Relaxed structures: RbTlPdF3Br

Biaxial strain was applied to RbTlPdF3Br in the (001) plane. Positive strain is tensile. Indices refer to the conventional cell of the ordered crystal (Pm). The atoms and the rest of the lattice relaxed, so that the only stress is the imposed one.

RbTlPdF3Br (Pm), relaxed in r2SCAN (our DFT code):
{"group": "Pm", "cell": {"a": 6.401, "b": 3.854, "c": 6.532, "beta": 103.69}, "sites": [["Br", "1b", 0.4091, 0.5, 0.4229], ["F", "1b", 0.534, 0.5, 0.9238], ["F", "1b", 0.9152, 0.5, 0.5295], ["F", "1b", 0.9728, 0.5, 0.9667], ["Pd", "1b", 0.7159, 0.5, 0.7182], ["Rb", "1a", 0.7991, 0, 0.2095], ["Tl", "1a", 0.2113, 0, 0.7868]]}

RbTlPdF3Br (Pm), relaxed in vdW-DF (SIESTA):
{"group": "Pm", "cell": {"a": 6.675, "b": 4.014, "c": 6.699, "beta": 104.34}, "sites": [["Br", "1b", 0.4097, 0.5, 0.417], ["F", "1b", 0.535, 0.5, 0.9205], ["F", "1b", 0.9127, 0.5, 0.5287], ["F", "1b", 0.9721, 0.5, 0.9696], ["Pd", "1b", 0.7152, 0.5, 0.7161], ["Rb", "1a", 0.8007, 0, 0.2101], ["Tl", "1a", 0.212, 0, 0.7953]]}

RbTlPdF3Br (Pm), -2% biaxial strain in the (001) plane, relaxed in r2SCAN (our DFT code):
{"group": "Pm", "cell": {"a": 6.274, "b": 3.777, "c": 6.639, "beta": 103.96}, "sites": [["Br", "1b", 0.405, 0.5, 0.4227], ["F", "1b", 0.5334, 0.5, 0.9241], ["F", "1b", 0.9145, 0.5, 0.5306], ["F", "1b", 0.9757, 0.5, 0.9657], ["Pd", "1b", 0.7145, 0.5, 0.7184], ["Rb", "1a", 0.8041, 0, 0.2109], ["Tl", "1a", 0.2101, 0, 0.785]]}

RbTlPdF3Br (Pm), -2% biaxial strain in the (001) plane, relaxed in PBEsol (our DFT code):
{"group": "Pm", "cell": {"a": 6.239, "b": 3.75, "c": 6.602, "beta": 101.59}, "sites": [["Br", "1b", 0.4153, 0.5, 0.4362], ["F", "1b", 0.531, 0.5, 0.9287], ["F", "1b", 0.9181, 0.5, 0.5264], ["F", "1b", 0.9725, 0.5, 0.9628], ["Pd", "1b", 0.7175, 0.5, 0.7211], ["Rb", "1a", 0.793, 0, 0.2083], ["Tl", "1a", 0.2099, 0, 0.7738]]}

RbTlPdF3Br (Pm), -2% biaxial strain in the (001) plane, relaxed in vdW-DF (SIESTA):
{"group": "Pm", "cell": {"a": 6.543, "b": 3.934, "c": 6.791, "beta": 104.43}, "sites": [["Br", "1b", 0.4063, 0.5, 0.4168], ["F", "1b", 0.5335, 0.5, 0.9206], ["F", "1b", 0.9134, 0.5, 0.5299], ["F", "1b", 0.9747, 0.5, 0.9686], ["Pd", "1b", 0.7141, 0.5, 0.7161], ["Rb", "1a", 0.8044, 0, 0.2119], ["Tl", "1a", 0.2109, 0, 0.7935]]}

RbTlPdF3Br (Pm), -1% biaxial strain in the (001) plane, relaxed in r2SCAN (our DFT code):
{"group": "Pm", "cell": {"a": 6.337, "b": 3.815, "c": 6.584, "beta": 103.85}, "sites": [["Br", "1b", 0.4071, 0.5, 0.4226], ["F", "1b", 0.5336, 0.5, 0.9238], ["F", "1b", 0.9151, 0.5, 0.5301], ["F", "1b", 0.9743, 0.5, 0.9663], ["Pd", "1b", 0.7153, 0.5, 0.7182], ["Rb", "1a", 0.8015, 0, 0.2102], ["Tl", "1a", 0.2106, 0, 0.7862]]}

RbTlPdF3Br (Pm), -1% biaxial strain in the (001) plane, relaxed in PBEsol (our DFT code):
{"group": "Pm", "cell": {"a": 6.302, "b": 3.788, "c": 6.551, "beta": 101.43}, "sites": [["Br", "1b", 0.4171, 0.5, 0.4367], ["F", "1b", 0.5314, 0.5, 0.9289], ["F", "1b", 0.9182, 0.5, 0.5258], ["F", "1b", 0.9711, 0.5, 0.9628], ["Pd", "1b", 0.718, 0.5, 0.7211], ["Rb", "1a", 0.7913, 0, 0.208], ["Tl", "1a", 0.2104, 0, 0.7742]]}

RbTlPdF3Br (Pm), -1% biaxial strain in the (001) plane, relaxed in vdW-DF (SIESTA):
{"group": "Pm", "cell": {"a": 6.609, "b": 3.974, "c": 6.745, "beta": 104.4}, "sites": [["Br", "1b", 0.4081, 0.5, 0.4168], ["F", "1b", 0.5341, 0.5, 0.9205], ["F", "1b", 0.9132, 0.5, 0.5295], ["F", "1b", 0.9734, 0.5, 0.9692], ["Pd", "1b", 0.7147, 0.5, 0.7161], ["Rb", "1a", 0.8026, 0, 0.2111], ["Tl", "1a", 0.2113, 0, 0.7941]]}

RbTlPdF3Br (Pm), +1% biaxial strain in the (001) plane, relaxed in r2SCAN (our DFT code):
{"group": "Pm", "cell": {"a": 6.465, "b": 3.892, "c": 6.483, "beta": 103.66}, "sites": [["Br", "1b", 0.4108, 0.5, 0.4227], ["F", "1b", 0.5347, 0.5, 0.9239], ["F", "1b", 0.915, 0.5, 0.5288], ["F", "1b", 0.9716, 0.5, 0.9672], ["Pd", "1b", 0.7164, 0.5, 0.718], ["Rb", "1a", 0.797, 0, 0.209], ["Tl", "1a", 0.2118, 0, 0.7879]]}

RbTlPdF3Br (Pm), +1% biaxial strain in the (001) plane, relaxed in PBEsol (our DFT code):
{"group": "Pm", "cell": {"a": 6.431, "b": 3.865, "c": 6.458, "beta": 101.14}, "sites": [["Br", "1b", 0.4203, 0.5, 0.4384], ["F", "1b", 0.5335, 0.5, 0.93], ["F", "1b", 0.9173, 0.5, 0.524], ["F", "1b", 0.9686, 0.5, 0.9625], ["Pd", "1b", 0.719, 0.5, 0.721], ["Rb", "1a", 0.7871, 0, 0.2067], ["Tl", "1a", 0.2115, 0, 0.7747]]}

RbTlPdF3Br (Pm), +1% biaxial strain in the (001) plane, relaxed in vdW-DF (SIESTA):
{"group": "Pm", "cell": {"a": 6.652, "b": 4.054, "c": 6.742, "beta": 104.33}, "sites": [["Br", "1b", 0.5829, 0.5, 0.5891], ["F", "1b", 0.0303, 0.5, 0.0289], ["F", "1b", 0.0789, 0.5, 0.4637], ["F", "1b", 0.4725, 0.5, 0.0885], ["Pd", "1b", 0.2841, 0.5, 0.2844], ["Rb", "1a", 0.7907, 0, 0.2008], ["Tl", "1a", 0.2032, 0, 0.7871]]}

RbTlPdF3Br (Pm), +2% biaxial strain in the (001) plane, relaxed in r2SCAN (our DFT code):
{"group": "Pm", "cell": {"a": 6.436, "b": 3.931, "c": 6.528, "beta": 103.59}, "sites": [["Br", "1b", 0.5772, 0.5, 0.5877], ["F", "1b", 0.0325, 0.5, 0.0296], ["F", "1b", 0.0757, 0.5, 0.4642], ["F", "1b", 0.4722, 0.5, 0.0856], ["Pd", "1b", 0.2821, 0.5, 0.2831], ["Rb", "1a", 0.7916, 0, 0.205], ["Tl", "1a", 0.2114, 0, 0.7875]]}

RbTlPdF3Br (Pm), +2% biaxial strain in the (001) plane, relaxed in PBEsol (our DFT code):
{"group": "Pm", "cell": {"a": 6.415, "b": 3.903, "c": 6.494, "beta": 100.98}, "sites": [["Br", "1b", 0.5604, 0.5, 0.5782], ["F", "1b", 0.038, 0.5, 0.0326], ["F", "1b", 0.0689, 0.5, 0.465], ["F", "1b", 0.4772, 0.5, 0.0836], ["Pd", "1b", 0.279, 0.5, 0.2806], ["Rb", "1a", 0.7938, 0, 0.2146], ["Tl", "1a", 0.2254, 0, 0.7879]]}

RbTlPdF3Br (Pm), +2% biaxial strain in the (001) plane, relaxed in vdW-DF (SIESTA):
{"group": "Pm", "cell": {"a": 6.609, "b": 4.094, "c": 6.808, "beta": 104.24}, "sites": [["Br", "1b", 0.5826, 0.5, 0.5875], ["F", "1b", 0.0301, 0.5, 0.0302], ["F", "1b", 0.0783, 0.5, 0.4624], ["F", "1b", 0.4737, 0.5, 0.0894], ["Pd", "1b", 0.2842, 0.5, 0.2839], ["Rb", "1a", 0.7913, 0, 0.2028], ["Tl", "1a", 0.2025, 0, 0.7864]]}

RbTlPdF3Br (Pm), +2% biaxial strain in the (001) plane, other dimensions held, relaxed in r2SCAN (our DFT code):
{"group": "Pm", "cell": {"a": 6.529, "b": 3.931, "c": 6.537, "beta": 103.99}, "sites": [["Br", "1b", 0.4119, 0.5, 0.4254], ["F", "1b", 0.537, 0.5, 0.9223], ["F", "1b", 0.9126, 0.5, 0.5302], ["F", "1b", 0.971, 0.5, 0.9659], ["Pd", "1b", 0.7168, 0.5, 0.7184], ["Rb", "1a", 0.7967, 0, 0.2084], ["Tl", "1a", 0.2114, 0, 0.7867]]}

RbTlPdF3Br (Pm), +2% biaxial strain in the (001) plane, other dimensions held, relaxed in PBEsol (our DFT code):
{"group": "Pm", "cell": {"a": 6.494, "b": 3.903, "c": 6.508, "beta": 101.5}, "sites": [["Br", "1b", 0.4212, 0.5, 0.4416], ["F", "1b", 0.5365, 0.5, 0.929], ["F", "1b", 0.9146, 0.5, 0.5254], ["F", "1b", 0.9683, 0.5, 0.9611], ["Pd", "1b", 0.7194, 0.5, 0.7216], ["Rb", "1a", 0.7864, 0, 0.2059], ["Tl", "1a", 0.211, 0, 0.7729]]}

RbTlPdF3Br (Pm), +2% biaxial strain in the (001) plane, other dimensions held, relaxed in vdW-DF (SIESTA):
{"group": "Pm", "cell": {"a": 6.706, "b": 4.094, "c": 6.81, "beta": 104.58}, "sites": [["Br", "1b", 0.5808, 0.5, 0.5874], ["F", "1b", 0.0317, 0.5, 0.0298], ["F", "1b", 0.0804, 0.5, 0.4615], ["F", "1b", 0.4716, 0.5, 0.0907], ["Pd", "1b", 0.2839, 0.5, 0.284], ["Rb", "1a", 0.7907, 0, 0.202], ["Tl", "1a", 0.2036, 0, 0.7872]]}
